Relaxed point defects in Te2Ta2O11 (P21/c)

Each is one defect in a periodic cell, named by the atoms that it adds and removes. Nearby atoms may have rearranged, and its site needn't be the most stable one. Unless it was free, the lattice is the bulk crystal's, which may come from another functional.

One O vacancy (O175Ta32Te32), relaxed in r2SCAN:
239
Lattice="0.5085 0 -10.6657 -0.7627 9.8098 15.9986 26.9629 0 0.0001" pbc="T T T"
O 13.395 0.903 -9.08
O 3.499 0.869 -8.625
O 20.524 0.866 -7.934
O 10.604 0.872 -7.513
O 5.738 1.778 -7.357
O 0.821 0.879 -6.946
O 23.2 1.513 -6.826
O 18.155 0.819 -6.416
O 13.267 1.506 -6.414
O 8.241 0.818 -5.994
O 3.361 1.525 -5.964
O 25.438 0.659 -5.544
O 20.396 1.545 -5.267
O 15.521 0.624 -5.128
O 10.481 1.543 -4.846
O 5.604 0.621 -4.702
O 24.101 3.34 -4.691
O 0.697 1.532 -4.291
O 23.074 0.9 -4.162
O 14.205 3.357 -4.246
O 4.267 3.341 -3.852
O 13.141 0.904 -3.747
O 18.029 1.592 -3.749
Ta 19.988 2.449 -3.715
O 26.668 3.982 -3.721
O 3.235 0.883 -3.309
O 8.115 1.591 -3.33
Ta 10.074 2.447 -3.294
O 21.74 3.075 -3.285
Te 23.529 2.441 -3.088
O 16.867 3.996 -3.147
O 25.308 1.751 -2.88
O 11.825 3.077 -2.865
Te 0.133 2.424 -2.682
Te 13.609 2.431 -2.664
O 6.947 3.993 -2.727
O 20.269 0.867 -2.602
O 15.395 1.786 -2.461
O 1.91 3.112 -2.406
Te 3.701 2.413 -2.258
O 10.354 0.866 -2.179
O 5.487 1.776 -2.051
Ta 17.146 2.415 -2.034
O 19.108 3.271 -1.998
O 23.991 3.972 -2.022
O 0.56 0.872 -1.627
Ta 7.233 2.412 -1.614
O 9.187 3.269 -1.579
O 14.076 3.957 -1.579
O 22.947 1.516 -1.495
O 4.141 3.953 -1.203
O 17.902 0.819 -1.083
O 13.015 1.505 -1.081
O 26.558 3.309 -1.057
O 17.904 5.723 -1.082
Ta 19.871 4.864 -1.045
O 7.989 0.818 -0.662
O 7.968 5.721 -0.659
O 3.122 1.537 -0.633
O 21.627 4.25 -0.622
Ta 9.935 4.865 -0.62
O 16.74 3.319 -0.481
Te 23.422 4.873 -0.419
O 25.179 0.666 -0.209
O 11.69 4.24 -0.199
O 25.219 5.541 -0.203
O 6.815 3.317 -0.063
Te 0.039 4.892 0.001
Te 13.478 4.883 0.002
O 20.141 1.545 0.065
O 20.144 6.448 0.066
O 15.268 0.623 0.205
O 15.265 5.527 0.206
Te 3.487 4.88 0.417
O 10.227 1.543 0.486
O 10.217 6.449 0.484
O 5.355 0.626 0.627
O 23.859 3.338 0.647
Ta 17.017 4.902 0.63
O 5.288 5.479 0.625
O 18.982 4.045 0.667
O 0.432 1.544 1.046
Ta 7.058 4.905 1.044
O 13.947 3.357 1.086
O 9.048 4.043 1.087
O 0.431 6.477 1.061
O 22.819 0.902 1.172
O 22.841 5.803 1.17
O 4.013 3.318 1.515
O 17.774 1.591 1.584
Ta 19.733 2.448 1.618
O 26.426 3.982 1.641
O 12.884 5.809 1.585
O 17.774 6.497 1.583
Ta 19.733 7.353 1.618
O 7.86 1.594 2.003
Ta 9.812 2.456 2.032
O 21.486 3.073 2.044
O 7.844 6.492 2
Ta 9.811 7.352 2.038
O 2.979 5.794 2.074
Te 23.273 2.441 2.248
O 16.614 3.996 2.184
Te 23.278 7.348 2.248
O 25.052 1.749 2.463
O 11.566 3.078 2.465
O 25.057 6.669 2.466
O 11.564 7.979 2.465
O 6.686 3.992 2.601
Te -0.127 2.424 2.679
Te 13.351 2.432 2.669
O 20.014 5.771 2.731
Te 13.351 7.336 2.669
Te -0.123 7.355 2.683
O 1.665 3.11 2.82
O 15.138 1.788 2.871
O 15.138 6.691 2.871
O 1.654 8.041 2.899
Te 3.441 2.409 3.103
Te 3.43 7.338 3.103
O 10.093 5.77 3.15
Ta 16.889 2.415 3.298
O 18.852 3.271 3.334
O 23.722 3.975 3.31
O 5.223 6.704 3.296
Ta 16.889 7.319 3.297
O 18.852 8.176 3.334
Ta 6.98 2.416 3.721
O 0.304 5.792 3.72
Ta 6.975 7.318 3.72
O 8.934 3.272 3.755
O 13.822 3.958 3.753
O 22.693 6.416 3.837
O 8.935 8.174 3.754
O 3.886 3.963 4.165
O 17.647 5.724 4.25
O 3.894 8.883 4.165
O 26.287 3.331 4.289
Ta 19.605 4.868 4.284
O 12.758 6.41 4.252
O 26.269 8.246 4.291
O 21.358 4.246 4.712
Ta 9.69 4.867 4.705
O 7.732 5.723 4.671
O 2.868 6.441 4.715
O 21.357 9.152 4.712
O 16.485 3.32 4.851
Te 23.147 4.876 4.913
O 16.485 8.224 4.851
O 11.442 4.237 5.133
O 24.927 5.56 5.125
O 11.443 9.141 5.134
O 6.571 3.32 5.273
Te -0.25 4.888 5.331
Te 13.227 4.883 5.335
O 6.569 8.225 5.274
Te -0.252 9.801 5.329
Te 13.228 9.788 5.336
O 19.888 6.449 5.399
O 1.531 4.204 5.54
O 15.013 5.529 5.538
O 1.531 9.121 5.539
Te 3.311 4.895 5.756
O 9.972 6.447 5.82
Te 3.311 9.807 5.759
O 18.724 4.045 6.001
Ta 16.763 4.901 5.965
O 5.102 5.521 5.958
O 23.592 8.248 5.972
O 18.725 8.949 6.001
Ta 16.764 9.804 5.966
O 8.81 4.044 6.422
Ta 6.851 4.9 6.389
O 0.178 6.445 6.369
O 13.697 8.261 6.42
O 8.81 8.948 6.422
Ta 6.851 9.805 6.386
O 22.57 5.805 6.506
O 3.775 8.259 6.819
O 12.633 5.809 6.919
O 17.522 6.496 6.917
O 26.15 8.904 6.944
Ta 19.481 7.351 6.952
O 7.604 6.498 7.338
O 2.742 5.792 7.36
Ta 9.565 7.35 7.374
O 21.233 7.972 7.383
O 16.359 8.899 7.519
Te 23.026 7.348 7.578
O 24.807 6.67 7.785
O 11.316 7.98 7.801
O 6.443 8.908 7.941
Te 13.101 7.336 8.002
Te -0.37 7.354 7.983
O 19.763 5.771 8.066
O 14.887 6.689 8.206
O 1.409 8.038 8.18
Te 3.184 7.341 8.408
O 9.834 5.771 8.491
O 4.974 6.705 8.617
Ta 16.638 7.317 8.633
O 23.465 8.886 8.64
O 18.598 8.175 8.668
O 0.057 5.788 9.011
Ta 6.722 7.324 9.052
O 8.681 8.177 9.088
O 13.57 8.862 9.086
O 22.463 6.416 9.177
O 3.644 8.885 9.49
O 12.504 6.41 9.585
O 26.031 8.239 9.609
Ta 19.352 9.773 9.617
O 2.611 6.472 10.011
O 21.104 9.15 10.045
Ta 9.437 9.775 10.034
O 16.231 8.224 10.185
Te 22.893 9.781 10.246
O 11.188 9.142 10.465
O 6.308 8.223 10.608
Te -0.507 9.782 10.667
Te 12.972 9.788 10.668
O 1.277 9.107 10.873
Te 3.058 9.79 11.087
O 23.34 8.247 11.308
O 18.47 8.949 11.333
Ta 16.509 9.806 11.297
Ta 6.595 9.804 11.72
O 13.44 8.261 11.753
O 8.552 8.948 11.753
O 3.505 8.255 12.166
O 25.893 8.901 12.284
O 20.979 7.972 12.709
O 16.103 8.901 12.851
O 6.189 8.903 13.274
O 23.208 8.887 13.973
O 13.313 8.862 14.418
Ta 19.096 9.772 14.949
Ta 9.184 9.77 15.372
Te 22.638 9.784 15.578
